Relaxed structures from a DFT study of interstitial H in amorphous Ga2O3

They can include metastable forms and reference structures, such as a clean host or a free molecule. Learned potentials proposed many of the starting structures, and made any amorphous part.

A periodic cell (Ga72HO108, charge +1), relaxed in r2SCAN:
181
Lattice="12.8654 0 0 0 12.8654 0 0 0 12.8654" pbc="T T T"
O 12.767 12.052 0.042
Ga 10.767 6.247 0.147
O 2.272 9.592 0.12
O 5.018 11.279 0.215
O 6.506 7.154 0.273
Ga 5.887 4.279 0.363
O 12.187 9.321 0.429
O 3.403 0.971 0.53
Ga 6.868 11.21 0.478
O 1.814 6.3 0.601
Ga 7.039 1.374 0.75
Ga 8.015 6.448 0.915
Ga 1.931 2.066 1.012
Ga 2.223 8.032 1.047
Ga 11.309 11.239 0.972
O 2.591 3.856 1.078
O 9.789 10.079 1.088
Ga 5.344 8.088 1.303
Ga 4.341 12.524 1.438
O 8.377 2.404 1.455
O 12.797 4.163 1.453
Ga 11.428 1.475 1.722
O 10.514 12.754 1.806
O 11.029 6.288 1.94
O 5.881 0.587 2.003
O 0.406 1.451 2
Ga 1.487 5.205 2.081
O 3.707 7.786 2.076
O 5.49 4.111 2.177
O 6.023 9.527 2.174
O 7.629 11.476 2.176
Ga 12.251 8.972 2.292
O 8.379 5.596 2.501
Ga 8.528 9.896 2.504
O 8.393 8.081 2.615
O 1.122 8.376 2.571
O 10.694 2.881 2.667
O 12.222 10.818 2.659
Ga 11.608 4.645 2.828
O 3.797 11.54 2.879
O 2.706 2.219 3.002
Ga 3.822 3.715 2.951
O 5.886 6.76 3.028
Ga 6.817 4.942 3.295
O 3.033 5.378 3.253
Ga 9.946 6.882 3.399
Ga 9.027 2.524 3.528
Ga 9.852 12.374 3.532
Ga 6.79 12.745 3.503
O 0.346 5.423 3.588
Ga 1.085 1.736 3.7
Ga 4.133 6.891 3.69
O 11.184 8.366 3.676
O 8.486 0.699 3.783
Ga 5.286 9.916 3.803
O 7.399 3.279 3.926
O 9.422 10.635 3.973
Ga 1.98 8.895 4.127
O 10.54 5.236 4.217
Ga 7.34 7.452 4.158
O 1.215 0.048 4.328
Ga 12.701 11.585 4.301
Ga 2.731 11.9 4.271
O 11.348 0.161 4.415
O 3.83 8.889 4.423
O 6.07 11.386 4.617
O 1.501 10.541 4.692
O 5.774 0.929 4.818
O 4.524 3.619 4.764
O 12.841 2.558 4.883
O 7.011 5.763 5.019
O 9.105 7.605 4.988
O 6.445 8.829 4.955
Ga 6.111 2.654 5.093
Ga 10.354 9.426 5.062
O 9.941 2.763 5.296
Ga 0.633 6.119 5.282
O 1.709 7.598 5.388
O 4.165 6.493 5.537
Ga 11.329 1.6 5.62
O 11.789 10.579 5.603
Ga 10.632 4.553 5.911
Ga 3.662 4.771 5.936
O 3.568 12.08 5.917
O 1.773 4.697 5.959
Ga 5.421 12.426 6.067
O 12.024 6.26 6.385
Ga 0.718 3.297 6.45
O 6.793 3.296 6.631
Ga 7.547 5.003 6.598
Ga 3.268 7.731 6.625
O 9.31 5.438 6.821
Ga 6.4 8.861 6.753
O 9.8 9.194 6.81
Ga 9.276 7.339 6.904
O 11.843 3.589 7.018
O 8.802 11.979 7.118
O 1.507 1.823 7.172
Ga 2.477 11.316 7.206
O 11.575 0.74 7.293
Ga 12.345 10.491 7.34
O 2.787 9.468 7.391
O 7.5 7.601 7.481
O 6.202 0.09 7.601
O 5.964 10.443 7.551
O 4.181 4.579 7.68
O 0.046 8.785 7.703
O 0.776 11.807 7.663
O 4.939 8.093 7.763
Ga 10.095 12.759 8.029
O 2.356 6.868 8.055
Ga 12.037 7.026 8.138
Ga 5.79 3.582 8.209
Ga 7.414 11.587 8.241
O 4.641 2.069 8.303
Ga 2.882 2.347 8.326
O 6.779 5.198 8.283
Ga 0.281 0.808 8.542
O 10.293 7.52 8.573
Ga 9.813 9.333 8.749
Ga 4.407 9.821 8.717
O 10.978 10.927 8.656
O 3.579 11.569 8.673
Ga 6.155 6.845 8.77
Ga 1.57 8.446 8.772
Ga 11.588 3.773 8.903
O 2.115 3.856 9.059
O 12.359 5.443 9.126
Ga 3.142 5.485 9.129
O 9.842 3.838 9.233
O 8.167 10.01 9.233
Ga 5.971 0.918 9.28
O 6.917 2.543 9.372
O 9.601 0.848 9.502
O 12.693 2.428 9.529
O 2.069 1.082 9.551
Ga 8.748 2.543 9.71
O 4.724 6.229 9.869
O 0.27 7.716 9.933
O 7.264 12.501 9.914
O 2.949 8.973 9.969
Ga 3.175 12.589 10.13
O 12.456 12.79 10.146
O 6.733 7.671 10.371
H 3.202 8.125 10.374
O 5.234 10.167 10.387
Ga 6.942 9.496 10.524
Ga 11.419 11.246 10.49
Ga 1.42 2.893 10.591
O 4.679 0.659 10.673
Ga 0.402 5.955 10.69
O 2.277 5.943 10.809
O 0.071 10.187 10.839
O 10.446 9.258 10.872
Ga 8.712 0.126 11.131
O 3.184 3.256 11.4
Ga 12.165 8.567 11.41
O 8.667 2.109 11.535
O 0.405 4.247 11.494
Ga 5.383 6.923 11.538
O 2.692 11.499 11.487
O 10.192 11.93 11.673
Ga 12.504 0.707 11.806
Ga 3.978 10.111 11.931
Ga 4.255 1.893 11.965
O 12.127 6.794 11.983
O 1.093 1.79 12.157
O 7.621 9.877 12.218
Ga 1.116 10.794 12.238
Ga 2.855 4.972 12.332
O 4.473 8.359 12.388
Ga 9.359 9.196 12.393
O 4.667 5.405 12.483
O 10.437 4.448 12.646
O 7.529 12.786 12.616
O 5.832 2.503 12.688
Ga 12.109 3.602 12.706
O 11.377 1.883 12.751
Ga 8.909 3.393 12.834
O 7.628 4.765 12.834
O 9.31 7.343 12.768

A periodic cell (Ga72HO108, charge +1), relaxed in HSE06:
181
Lattice="12.8654 0 0 0 12.8654 0 0 0 12.8654" pbc="T T T"
O 12.768 12.047 0.038
Ga 10.754 6.25 0.147
O 2.272 9.59 0.121
O 5.024 11.285 0.215
O 6.489 7.15 0.286
Ga 5.882 4.28 0.376
O 12.196 9.316 0.449
O 3.408 0.979 0.528
Ga 6.873 11.22 0.467
O 1.813 6.306 0.606
Ga 7.039 1.375 0.742
Ga 8.006 6.463 0.918
Ga 1.933 2.073 1
Ga 11.346 11.228 1.002
O 2.577 3.861 1.076
Ga 2.221 8.036 1.056
O 9.807 10.096 1.079
Ga 5.332 8.094 1.309
O 8.374 2.405 1.44
O 12.784 4.172 1.444
Ga 4.342 12.53 1.435
Ga 11.434 1.483 1.714
O 10.551 12.75 1.823
O 11.012 6.282 1.938
O 5.893 0.575 1.993
O 0.409 1.468 1.993
Ga 1.485 5.204 2.076
O 3.702 7.769 2.075
O 5.486 4.12 2.188
O 5.992 9.529 2.181
O 7.624 11.457 2.168
Ga 12.26 8.962 2.305
O 8.367 5.632 2.512
Ga 8.561 9.907 2.497
O 8.387 8.105 2.621
O 1.13 8.381 2.585
O 10.693 2.876 2.666
O 12.238 10.805 2.677
Ga 11.606 4.651 2.821
O 3.777 11.566 2.869
O 2.702 2.233 3.001
Ga 3.82 3.72 2.964
O 5.881 6.765 3.041
Ga 6.816 4.956 3.3
O 3.03 5.377 3.251
Ga 9.936 6.875 3.399
Ga 9.031 2.52 3.527
Ga 9.869 12.381 3.539
Ga 6.797 12.736 3.492
O 0.347 5.418 3.582
Ga 1.089 1.729 3.692
Ga 4.13 6.889 3.692
O 11.17 8.365 3.668
O 8.493 0.694 3.763
Ga 5.295 9.902 3.817
O 7.411 3.291 3.918
O 9.441 10.643 3.969
Ga 1.985 8.895 4.141
O 10.544 5.231 4.215
Ga 7.337 7.462 4.155
O 1.213 0.04 4.308
Ga 12.708 11.575 4.317
Ga 2.729 11.901 4.269
O 11.351 0.14 4.445
O 3.832 8.882 4.413
O 6.05 11.397 4.609
O 1.512 10.541 4.699
O 5.797 0.942 4.805
O 4.523 3.618 4.771
O 12.852 2.537 4.889
O 7.006 5.772 5.021
O 9.101 7.598 4.983
O 6.449 8.832 4.97
Ga 6.119 2.668 5.08
Ga 10.359 9.425 5.058
O 9.951 2.752 5.292
Ga 0.638 6.112 5.275
O 1.708 7.593 5.392
O 4.147 6.49 5.537
Ga 11.339 1.593 5.624
O 11.807 10.552 5.61
Ga 10.622 4.543 5.903
Ga 3.659 4.77 5.943
O 3.563 12.087 5.915
O 1.772 4.687 5.956
Ga 5.409 12.457 6.043
Ga 0.718 3.291 6.447
O 12.033 6.26 6.374
O 6.789 3.311 6.619
Ga 7.539 5.019 6.6
Ga 3.262 7.72 6.637
O 9.306 5.436 6.808
Ga 6.397 8.844 6.766
O 9.785 9.191 6.795
Ga 9.269 7.337 6.897
O 11.847 3.6 7.01
O 8.799 11.974 7.14
O 1.506 1.827 7.18
Ga 2.486 11.303 7.207
O 11.574 0.741 7.299
Ga 12.358 10.479 7.348
O 2.794 9.458 7.39
O 7.5 7.588 7.486
O 6.18 0.064 7.593
O 5.977 10.409 7.59
O 4.18 4.581 7.682
O 0.051 8.773 7.728
O 0.785 11.795 7.655
O 4.938 8.078 7.767
Ga 10.093 12.765 8.031
O 2.358 6.859 8.065
Ga 12.034 7.024 8.116
Ga 5.786 3.581 8.194
Ga 7.404 11.579 8.243
O 4.639 2.07 8.286
Ga 2.88 2.333 8.336
O 6.767 5.198 8.28
Ga 0.281 0.811 8.545
O 10.299 7.534 8.552
Ga 9.81 9.341 8.727
Ga 4.414 9.813 8.723
O 10.985 10.918 8.651
O 3.578 11.552 8.676
Ga 6.147 6.838 8.781
Ga 1.575 8.428 8.788
Ga 11.599 3.787 8.897
O 2.135 3.843 9.071
Ga 3.142 5.478 9.138
O 12.365 5.462 9.12
O 9.859 3.84 9.24
O 8.175 10.007 9.246
Ga 5.97 0.923 9.261
O 6.918 2.543 9.347
O 9.58 0.864 9.483
O 2.068 1.065 9.546
O 12.703 2.437 9.511
Ga 8.746 2.558 9.699
O 4.716 6.232 9.88
O 7.256 12.511 9.901
O 0.291 7.727 9.969
O 2.963 8.965 9.958
Ga 3.181 12.581 10.126
O 12.443 12.799 10.145
O 6.724 7.664 10.377
H 3.228 8.125 10.362
O 5.239 10.152 10.396
Ga 6.948 9.485 10.527
Ga 11.413 11.246 10.488
Ga 1.413 2.902 10.594
O 4.671 0.676 10.655
Ga 0.395 5.962 10.697
O 2.267 5.919 10.815
O 10.456 9.257 10.885
O 0.063 10.197 10.855
Ga 8.703 0.136 11.111
O 3.172 3.252 11.417
Ga 12.167 8.572 11.42
O 8.659 2.125 11.521
O 0.371 4.243 11.476
Ga 5.376 6.923 11.548
O 2.702 11.49 11.483
O 10.17 11.938 11.633
Ga 12.507 0.705 11.807
Ga 3.989 10.113 11.939
Ga 4.255 1.895 11.961
O 12.111 6.796 11.985
O 1.092 1.788 12.15
O 7.627 9.878 12.218
Ga 1.126 10.794 12.234
Ga 2.858 4.973 12.339
O 4.472 8.361 12.393
Ga 9.367 9.209 12.393
O 4.667 5.397 12.48
O 7.529 12.793 12.606
O 11.385 1.884 12.749
O 5.825 2.507 12.696
Ga 12.092 3.611 12.704
O 10.422 4.452 12.651
Ga 8.895 3.4 12.824
O 9.304 7.355 12.782
O 7.62 4.771 12.855

A periodic cell (Ga72HO108, net moment 1 μB), relaxed in r2SCAN:
181
Lattice="12.8654 0 0 0 12.8654 0 0 0 12.8654" pbc="T T T"
Ga 8.836 3.409 0.017
O 7.558 4.77 0.07
O 5.029 11.217 0.1
O 12.74 12.008 0.1
Ga 10.703 6.223 0.22
O 2.293 9.688 0.246
O 6.432 7.143 0.29
Ga 5.834 4.238 0.447
Ga 6.862 11.204 0.406
O 3.342 0.87 0.534
O 12.176 9.21 0.61
Ga 1.815 1.966 0.731
O 1.845 6.047 0.741
Ga 7.01 1.342 0.757
Ga 7.925 6.509 1.04
Ga 2.149 7.945 1.074
O 9.803 10.099 1.115
Ga 5.235 8.164 1.205
Ga 11.456 11.091 1.151
Ga 4.338 12.385 1.354
O 8.336 2.377 1.484
O 12.754 4.092 1.458
O 2.511 3.449 1.675
Ga 11.47 1.407 1.755
O 10.618 12.655 1.864
O 5.856 0.531 1.968
O 0.472 1.414 1.984
O 11.015 6.244 2.006
O 3.688 7.581 1.968
O 7.593 11.42 2.124
O 5.461 3.98 2.247
O 5.932 9.513 2.159
Ga 1.535 5.008 2.254
Ga 12.287 8.827 2.442
Ga 8.51 9.871 2.492
O 8.343 5.564 2.574
O 8.326 8.057 2.588
O 10.697 2.785 2.715
O 1.182 8.331 2.687
O 12.31 10.681 2.834
Ga 11.609 4.573 2.853
O 3.798 11.665 2.928
Ga 3.829 3.495 3.109
O 5.867 6.655 3.06
Ga 6.761 4.862 3.362
O 3.078 5.249 3.428
Ga 9.886 6.763 3.445
Ga 8.999 2.437 3.499
Ga 6.785 12.68 3.465
Ga 9.913 12.323 3.569
Ga 1.092 1.642 3.692
O 2.962 1.795 3.674
O 0.33 5.339 3.652
Ga 4.109 6.861 3.692
O 8.503 0.613 3.755
O 11.144 8.266 3.764
Ga 5.261 9.898 3.808
O 7.417 3.216 3.993
O 9.427 10.595 3.953
O 10.534 5.128 4.246
Ga 7.266 7.377 4.173
Ga 3.171 12.817 4.194
O 3.821 8.825 4.267
Ga 1.99 8.993 4.271
O 1.287 12.821 4.327
O 11.418 0.068 4.451
Ga 12.856 11.49 4.451
O 6.137 11.319 4.589
O 5.789 0.839 4.822
O 12.837 2.515 4.84
O 4.619 3.592 4.868
O 9.011 7.433 4.962
O 6.393 8.766 4.963
Ga 10.393 9.441 5.05
O 6.932 5.684 5.075
Ga 6.158 2.546 5.187
O 1.489 10.487 5.151
O 9.911 2.626 5.322
Ga 0.619 6.134 5.321
O 1.74 7.568 5.418
Ga 11.356 1.519 5.595
O 4.178 6.519 5.593
O 11.763 10.543 5.706
Ga 10.516 4.382 5.894
Ga 3.662 4.789 5.922
O 3.682 12.236 5.86
O 1.76 4.717 6.019
Ga 5.537 12.26 6.149
Ga 0.708 3.285 6.388
O 12.027 6.392 6.391
Ga 7.522 4.956 6.623
O 6.839 3.222 6.711
Ga 3.245 7.701 6.703
O 9.567 9.18 6.65
O 9.298 5.358 6.843
Ga 6.431 8.859 6.764
Ga 2.455 11.225 6.839
Ga 9.272 7.264 6.857
O 11.844 3.626 6.977
O 1.538 1.868 7.151
O 3.009 9.483 7.232
O 8.899 11.927 7.195
O 11.617 0.733 7.281
O 6.028 10.547 7.377
Ga 12.482 10.461 7.392
O 7.531 7.588 7.507
O 6.327 0.166 7.6
O 0.85 11.822 7.62
O 4.114 4.546 7.693
O 5.02 8.11 7.838
O 0.228 8.798 7.851
Ga 12.111 7.095 8.127
Ga 10.148 12.815 8.064
Ga 5.75 3.593 8.226
O 2.38 6.906 8.187
O 4.65 2.054 8.283
Ga 2.891 2.355 8.324
O 6.748 5.194 8.283
Ga 7.448 11.624 8.269
Ga 0.325 0.743 8.518
O 10.345 7.632 8.466
Ga 9.745 9.415 8.487
O 3.582 11.644 8.466
O 11.019 10.838 8.638
Ga 4.315 9.868 8.663
Ga 6.151 6.849 8.783
Ga 11.592 3.807 8.862
O 12.384 5.476 9.097
Ga 1.654 8.438 9.093
Ga 3.146 5.485 9.188
O 8.175 10.022 9.217
Ga 5.984 0.949 9.28
O 2.262 3.779 9.301
O 9.859 3.915 9.267
O 12.668 2.414 9.416
O 6.88 2.602 9.436
O 9.583 0.966 9.459
O 2.049 1.086 9.537
Ga 8.718 2.644 9.706
O 4.768 6.101 9.908
O 7.293 12.548 9.939
O 3.012 9.236 9.966
Ga 3.174 12.552 9.976
O 0.26 7.704 10.083
O 12.433 12.702 10.064
O 5.324 10.237 10.261
O 6.733 7.638 10.395
Ga 6.96 9.457 10.501
Ga 11.42 11.1 10.483
O 4.625 0.707 10.626
Ga 1.278 2.787 10.602
Ga 0.329 5.915 10.733
O 2.213 5.913 10.849
O 0.121 10.158 10.95
Ga 8.729 0.229 11.112
O 10.533 9.334 11.052
O 2.739 11.554 11.44
O 8.647 2.172 11.531
O 0.259 4.175 11.46
Ga 5.35 6.887 11.533
Ga 12.222 8.549 11.593
Ga 3.911 9.997 11.616
O 10.361 12.208 11.584
Ga 12.107 0.543 11.761
O 2.888 3.135 11.904
Ga 4.221 1.82 12.016
O 0.824 1.623 12.053
O 12.078 6.736 12.066
O 7.654 9.865 12.189
Ga 1.195 10.917 12.232
Ga 2.818 5.014 12.339
H 1.562 8.192 12.285
O 4.448 8.356 12.311
O 4.623 5.335 12.504
Ga 9.365 9.158 12.466
O 7.584 12.792 12.613
O 5.795 2.473 12.694
Ga 12.006 3.56 12.728
O 10.361 4.442 12.701
O 11.242 1.86 12.823
O 9.254 7.319 12.835

A periodic cell (Ga72HO108, net moment 1 μB), relaxed in HSE06:
181
Lattice="12.8654 0 0 0 12.8654 0 0 0 12.8654" pbc="T T T"
Ga 8.812 3.427 0.021
O 7.543 4.786 0.104
O 5.038 11.228 0.089
O 12.743 12.013 0.095
Ga 10.678 6.222 0.222
O 6.411 7.152 0.3
O 2.279 9.694 0.259
Ga 6.867 11.212 0.395
O 3.34 0.867 0.521
Ga 5.825 4.242 0.464
O 12.182 9.217 0.634
Ga 1.816 1.968 0.718
O 1.843 6.025 0.743
Ga 7.003 1.344 0.758
Ga 7.904 6.55 1.071
Ga 2.129 7.923 1.097
O 9.816 10.112 1.113
Ga 5.204 8.184 1.187
Ga 11.479 11.089 1.162
Ga 4.336 12.383 1.346
O 12.744 4.077 1.443
O 8.324 2.382 1.48
Ga 11.481 1.414 1.738
O 2.5 3.423 1.708
O 10.651 12.657 1.873
O 5.861 0.514 1.963
O 0.477 1.417 1.979
O 10.997 6.222 2.007
O 3.68 7.56 1.957
O 7.583 11.397 2.119
Ga 1.539 4.985 2.248
O 5.888 9.52 2.151
O 5.454 3.975 2.26
Ga 12.288 8.828 2.458
Ga 8.534 9.875 2.486
O 8.327 5.591 2.594
O 8.301 8.075 2.585
O 10.696 2.77 2.712
O 1.176 8.325 2.706
Ga 11.61 4.563 2.84
O 12.311 10.674 2.851
O 3.765 11.683 2.907
Ga 3.824 3.486 3.125
O 5.862 6.644 3.067
Ga 6.755 4.858 3.37
O 3.078 5.241 3.427
Ga 8.996 2.424 3.486
Ga 9.886 6.732 3.453
Ga 6.786 12.665 3.459
O 0.335 5.321 3.639
Ga 9.927 12.325 3.561
O 8.509 0.601 3.729
Ga 1.094 1.635 3.686
O 2.957 1.788 3.699
Ga 4.109 6.849 3.687
O 11.12 8.264 3.752
Ga 5.273 9.866 3.816
O 9.443 10.602 3.942
O 7.428 3.217 3.995
O 10.545 5.103 4.242
Ga 7.262 7.366 4.166
O 3.823 8.803 4.246
Ga 3.149 12.803 4.191
Ga 2 8.986 4.282
O 1.273 12.815 4.32
O 11.411 0.03 4.487
Ga 12.861 11.475 4.467
O 6.109 11.315 4.578
O 5.834 0.834 4.831
O 12.841 2.491 4.849
O 4.617 3.58 4.878
O 8.999 7.392 4.95
O 6.399 8.755 4.966
Ga 10.405 9.451 5.037
O 6.911 5.677 5.081
O 1.51 10.49 5.143
Ga 6.167 2.547 5.185
O 9.918 2.602 5.319
Ga 0.637 6.119 5.301
O 1.736 7.567 5.427
Ga 11.362 1.501 5.59
O 4.158 6.513 5.593
O 11.796 10.493 5.722
Ga 10.501 4.354 5.885
Ga 3.664 4.783 5.928
O 3.683 12.249 5.856
O 1.761 4.701 6.009
Ga 5.537 12.265 6.142
Ga 0.703 3.277 6.388
O 12.044 6.399 6.353
Ga 7.515 4.96 6.623
O 9.506 9.19 6.591
O 6.837 3.227 6.708
Ga 3.241 7.697 6.71
O 9.293 5.347 6.827
Ga 9.257 7.259 6.836
Ga 6.437 8.853 6.766
Ga 2.47 11.224 6.838
O 11.848 3.652 6.975
O 1.537 1.875 7.163
O 3.053 9.49 7.197
O 11.617 0.743 7.287
O 8.921 11.91 7.252
Ga 12.507 10.438 7.415
O 6.04 10.541 7.373
O 7.532 7.582 7.507
O 6.321 0.153 7.604
O 0.859 11.809 7.613
O 4.112 4.545 7.697
O 5.034 8.105 7.842
O 0.249 8.773 7.892
Ga 12.106 7.099 8.068
Ga 10.152 12.849 8.084
Ga 5.747 3.594 8.218
O 2.397 6.905 8.202
O 4.652 2.056 8.277
Ga 2.893 2.338 8.335
O 6.738 5.196 8.277
Ga 7.439 11.625 8.283
O 10.357 7.676 8.393
Ga 9.723 9.457 8.406
Ga 0.327 0.751 8.518
O 3.589 11.64 8.464
Ga 4.33 9.867 8.644
O 11.037 10.812 8.636
Ga 6.151 6.847 8.79
Ga 11.604 3.842 8.861
O 12.385 5.527 9.092
Ga 1.669 8.406 9.138
Ga 3.155 5.475 9.196
O 8.177 10.019 9.214
Ga 5.989 0.962 9.274
O 2.295 3.759 9.325
O 9.878 3.931 9.287
O 12.68 2.438 9.392
O 6.884 2.613 9.425
O 9.567 0.999 9.459
O 2.045 1.069 9.533
Ga 8.718 2.675 9.713
O 4.77 6.101 9.916
O 3.031 9.248 9.946
O 7.294 12.567 9.94
Ga 3.182 12.55 9.969
O 12.406 12.715 10.045
O 0.313 7.73 10.176
O 5.344 10.23 10.245
O 6.734 7.632 10.398
Ga 6.974 9.446 10.499
Ga 11.409 11.091 10.484
O 4.616 0.731 10.614
Ga 1.263 2.801 10.601
Ga 0.318 5.935 10.748
O 2.206 5.887 10.846
O 0.113 10.181 10.967
Ga 8.726 0.252 11.11
O 10.55 9.341 11.088
O 0.215 4.179 11.431
O 2.752 11.544 11.429
O 8.634 2.195 11.532
Ga 5.353 6.888 11.537
Ga 12.232 8.563 11.629
Ga 3.935 10.004 11.587
O 10.356 12.224 11.56
Ga 12.103 0.539 11.751
O 2.874 3.137 11.939
O 0.817 1.63 12.041
Ga 4.216 1.827 12.017
O 12.052 6.741 12.079
O 7.661 9.871 12.183
Ga 1.204 10.929 12.227
Ga 2.825 5.02 12.336
H 1.599 8.303 12.347
O 4.448 8.368 12.293
O 4.626 5.331 12.501
Ga 9.367 9.164 12.474
O 7.591 12.803 12.615
O 5.785 2.478 12.707
Ga 11.986 3.566 12.716
O 10.342 4.443 12.708
O 11.247 1.86 12.811
O 9.24 7.331 12.859

A periodic cell (Ga72HO108, charge -1), relaxed in r2SCAN:
181
Lattice="12.8654 0 0 0 12.8654 0 0 0 12.8654" pbc="T T T"
Ga 8.817 3.41 0.018
O 7.549 4.778 0.068
O 5.078 11.248 0.08
O 12.743 12.01 0.114
Ga 10.668 6.222 0.215
O 6.395 7.146 0.294
Ga 5.828 4.234 0.431
O 2.474 9.93 0.368
Ga 6.902 11.2 0.395
O 3.348 0.843 0.549
Ga 1.821 1.957 0.712
O 1.889 5.965 0.734
O 12.084 9.238 0.665
Ga 7.004 1.332 0.768
Ga 2.115 8.082 0.922
Ga 7.897 6.537 1.045
O 9.752 10.146 1.114
Ga 5.176 8.15 1.209
Ga 11.442 11.096 1.155
Ga 4.338 12.344 1.361
O 8.324 2.381 1.486
O 12.736 4.078 1.454
Ga 11.48 1.414 1.749
O 2.474 3.382 1.763
O 3.602 7.596 1.935
O 10.613 12.669 1.866
O 5.845 0.533 1.977
O 0.479 1.394 1.974
O 10.984 6.244 2.004
O 5.9 9.504 2.143
O 7.569 11.417 2.136
O 5.448 3.979 2.232
Ga 1.548 5.005 2.245
Ga 12.277 8.844 2.471
Ga 8.498 9.877 2.501
O 8.312 5.576 2.573
O 8.306 8.064 2.593
O 1.175 8.379 2.642
O 10.691 2.785 2.709
Ga 11.604 4.582 2.843
O 12.274 10.7 2.865
O 5.827 6.664 3.046
O 3.844 11.646 2.964
Ga 3.832 3.479 3.121
Ga 6.734 4.863 3.354
Ga 8.996 2.438 3.494
O 3.08 5.237 3.452
Ga 9.864 6.765 3.45
Ga 6.781 12.684 3.469
O 0.324 5.351 3.638
Ga 9.921 12.329 3.571
Ga 1.121 1.642 3.671
O 2.993 1.774 3.722
Ga 4.062 6.882 3.66
O 8.504 0.615 3.753
O 11.13 8.266 3.787
Ga 5.234 9.927 3.784
O 7.414 3.221 3.988
O 9.421 10.605 3.961
O 10.53 5.131 4.244
Ga 7.231 7.384 4.167
O 3.807 8.834 4.249
Ga 1.978 9.011 4.216
Ga 3.191 12.807 4.215
O 1.303 12.82 4.319
O 11.42 0.076 4.46
Ga 12.862 11.503 4.461
O 6.155 11.314 4.585
O 5.804 0.833 4.84
O 12.85 2.511 4.815
O 4.635 3.599 4.868
O 8.978 7.421 4.961
O 6.363 8.771 4.956
O 6.896 5.688 5.064
Ga 10.403 9.466 5.057
O 1.496 10.488 5.146
Ga 6.166 2.543 5.192
O 9.912 2.625 5.319
Ga 0.592 6.148 5.309
O 1.715 7.584 5.375
Ga 11.367 1.53 5.601
O 4.161 6.545 5.585
O 11.769 10.561 5.72
Ga 10.508 4.381 5.892
Ga 3.654 4.809 5.893
O 3.712 12.219 5.869
O 1.749 4.741 6.009
Ga 5.573 12.232 6.17
Ga 0.718 3.291 6.355
O 12.019 6.396 6.407
Ga 7.509 4.976 6.61
O 6.853 3.231 6.707
Ga 3.194 7.712 6.67
O 9.577 9.179 6.65
O 9.287 5.358 6.835
Ga 6.434 8.878 6.758
Ga 2.478 11.209 6.832
Ga 9.274 7.267 6.85
O 11.847 3.605 6.951
O 1.569 1.89 7.117
O 3.01 9.473 7.232
O 8.953 11.924 7.223
O 11.646 0.727 7.281
O 6.103 10.582 7.341
Ga 12.503 10.459 7.398
O 7.527 7.587 7.489
O 6.37 0.186 7.602
O 0.876 11.82 7.614
O 4.088 4.523 7.669
O 0.245 8.799 7.836
O 5.037 8.154 7.862
Ga 10.207 12.793 8.106
Ga 5.751 3.594 8.213
O 2.373 6.906 8.169
Ga 12.114 7.095 8.162
O 4.668 2.051 8.267
Ga 2.911 2.377 8.295
O 6.723 5.208 8.267
Ga 7.484 11.632 8.273
O 3.623 11.619 8.447
Ga 0.352 0.723 8.515
O 10.337 7.624 8.464
Ga 9.761 9.414 8.492
Ga 4.275 9.823 8.722
O 11.052 10.818 8.662
Ga 11.606 3.779 8.843
Ga 6.148 6.869 8.78
O 12.395 5.438 9.077
Ga 1.638 8.42 9.115
O 9.872 3.899 9.238
Ga 3.136 5.486 9.174
O 8.189 10.014 9.226
Ga 6.013 0.957 9.278
O 2.295 3.76 9.331
O 12.687 2.392 9.393
O 6.896 2.615 9.428
O 9.613 0.965 9.475
O 2.07 1.083 9.493
Ga 8.733 2.637 9.703
O 4.752 6.123 9.882
Ga 3.208 12.562 9.93
O 7.318 12.551 9.949
O 0.211 7.672 10.034
O 2.978 9.226 9.995
O 12.438 12.677 10.052
O 5.308 10.22 10.29
O 6.731 7.634 10.4
Ga 6.955 9.458 10.505
Ga 11.479 11.037 10.526
O 4.644 0.727 10.608
Ga 1.282 2.763 10.597
Ga 0.31 5.892 10.726
O 2.195 5.898 10.824
O 0.205 10.145 11.02
Ga 8.761 0.224 11.122
O 10.622 9.317 11.088
O 0.241 4.141 11.44
O 2.756 11.612 11.389
O 8.656 2.175 11.528
Ga 5.327 6.894 11.523
O 10.387 12.188 11.586
Ga 12.384 8.517 11.706
Ga 3.886 10.043 11.713
Ga 12.116 0.518 11.757
O 0.844 1.58 12.028
Ga 4.223 1.792 12.029
O 2.878 3.108 11.96
O 12.017 6.689 12.023
O 7.683 9.866 12.174
Ga 2.814 5.014 12.321
O 4.395 8.336 12.307
Ga 1.274 10.959 12.299
O 4.634 5.304 12.442
H 1.183 8.006 12.469
Ga 9.411 9.17 12.46
O 7.624 12.798 12.628
O 5.799 2.461 12.693
Ga 11.989 3.567 12.724
O 10.339 4.435 12.704
O 11.257 1.853 12.812
O 9.231 7.335 12.844
